Relaxed structures from a DFT study of the etch step CH3F(g) → CH3 (on 3 Co) + F (on 3 Co) (CH3F breaking its C-F bond) on bare Co(0001)

They can include metastable forms and reference structures, such as a clean host or a free molecule. Learned potentials proposed many of the starting structures, and made any amorphous part.

A slab (CCo64FH3, net moment 114.6 μB), relaxed in r2SCAN+rVV10 with the first 32 atoms held:
69
Lattice="9.8533 0 0 -4.9267 8.5332 0 0 0 22.5" pbc="T T F"
Co 0 1.422 6
Co 2.463 1.422 6
Co 4.927 1.422 6
Co 7.39 1.422 6
Co -1.232 3.555 6
Co 1.232 3.555 6
Co 3.695 3.555 6
Co 6.158 3.555 6
Co -2.463 5.689 6
Co 0 5.689 6
Co 2.463 5.689 6
Co 4.927 5.689 6
Co -3.695 7.822 6
Co -1.232 7.822 6
Co 1.232 7.822 6
Co 3.695 7.822 6
Co 1.232 0.711 8.001
Co 3.695 0.711 8.001
Co 6.158 0.711 8.001
Co 8.622 0.711 8.001
Co 0 2.844 8.001
Co 2.463 2.844 8.001
Co 4.927 2.844 8.001
Co 7.39 2.844 8.001
Co -1.232 4.978 8.001
Co 1.232 4.978 8.001
Co 3.695 4.978 8.001
Co 6.158 4.978 8.001
Co -2.463 7.111 8.001
Co 0 7.111 8.001
Co 2.463 7.111 8.001
Co 4.927 7.111 8.001
Co 0.004 1.419 10.078
Co 2.449 1.42 10.077
Co 4.921 1.426 10.058
Co 7.385 1.426 10.059
Co -1.239 3.558 10.057
Co 1.227 3.562 10.055
Co 3.691 3.558 10.057
Co 6.153 3.558 10.067
Co -2.47 5.691 10.059
Co -0.005 5.692 10.064
Co 2.458 5.692 10.063
Co 4.922 5.691 10.059
Co -3.7 7.836 10.082
Co -1.234 7.823 10.058
Co 1.226 7.825 10.064
Co 3.687 7.824 10.059
Co 3.703 0.714 11.976
Co 6.154 0.713 11.987
Co 8.606 0.715 11.978
Co 4.922 2.847 11.99
Co 7.386 2.847 11.99
Co -0.011 2.859 11.972
Co 2.466 2.858 11.973
Co -1.235 4.979 11.987
Co 1.228 4.98 11.987
Co 3.69 4.979 11.987
Co 6.154 4.978 11.99
Co -2.461 7.102 11.978
Co -0.003 7.113 11.989
Co 2.457 7.112 11.988
Co 4.915 7.101 11.978
Co 1.227 0.712 12.065
F 1.221 0.608 14.414
H 2.335 2.224 14.936
H 0.555 2.443 14.977
C 1.381 1.768 15.201
H 1.366 1.451 16.242

A slab (CCo64FH3, net moment 114.6 μB), relaxed in r2SCAN+rVV10 with the first 32 atoms held:
69
Lattice="9.8533 0 0 -4.9267 8.5332 0 0 0 22.5" pbc="T T F"
Co 0 1.422 6
Co 2.463 1.422 6
Co 4.927 1.422 6
Co 7.39 1.422 6
Co -1.232 3.555 6
Co 1.232 3.555 6
Co 3.695 3.555 6
Co 6.158 3.555 6
Co -2.463 5.689 6
Co 0 5.689 6
Co 2.463 5.689 6
Co 4.927 5.689 6
Co -3.695 7.822 6
Co -1.232 7.822 6
Co 1.232 7.822 6
Co 3.695 7.822 6
Co 1.232 0.711 8.001
Co 3.695 0.711 8.001
Co 6.158 0.711 8.001
Co 8.622 0.711 8.001
Co 0 2.844 8.001
Co 2.463 2.844 8.001
Co 4.927 2.844 8.001
Co 7.39 2.844 8.001
Co -1.232 4.978 8.001
Co 1.232 4.978 8.001
Co 3.695 4.978 8.001
Co 6.158 4.978 8.001
Co -2.463 7.111 8.001
Co 0 7.111 8.001
Co 2.463 7.111 8.001
Co 4.927 7.111 8.001
Co 0.005 1.419 10.076
Co 2.449 1.42 10.081
Co 4.922 1.426 10.059
Co 7.384 1.427 10.057
Co -1.238 3.558 10.057
Co 1.228 3.562 10.057
Co 3.691 3.558 10.059
Co 6.153 3.559 10.066
Co -2.469 5.691 10.059
Co -0.004 5.692 10.063
Co 2.458 5.692 10.064
Co 4.923 5.691 10.058
Co -3.7 7.836 10.08
Co -1.234 7.824 10.059
Co 1.227 7.825 10.063
Co 3.687 7.823 10.057
Co 3.705 0.714 11.978
Co 6.156 0.713 11.987
Co 8.606 0.713 11.972
Co 4.923 2.848 11.989
Co 7.386 2.846 11.985
Co -0.01 2.858 11.972
Co 2.465 2.858 11.978
Co -1.234 4.979 11.987
Co 1.228 4.981 11.99
Co 3.691 4.981 11.988
Co 6.154 4.98 11.99
Co -2.461 7.102 11.978
Co -0.001 7.112 11.988
Co 2.459 7.113 11.99
Co 4.916 7.103 11.977
Co 1.227 0.715 12.065
F 1.318 0.675 14.415
H 0.158 2.259 14.939
H 9.214 0.653 14.96
C 0.27 1.206 15.197
H 0.555 1.079 16.239
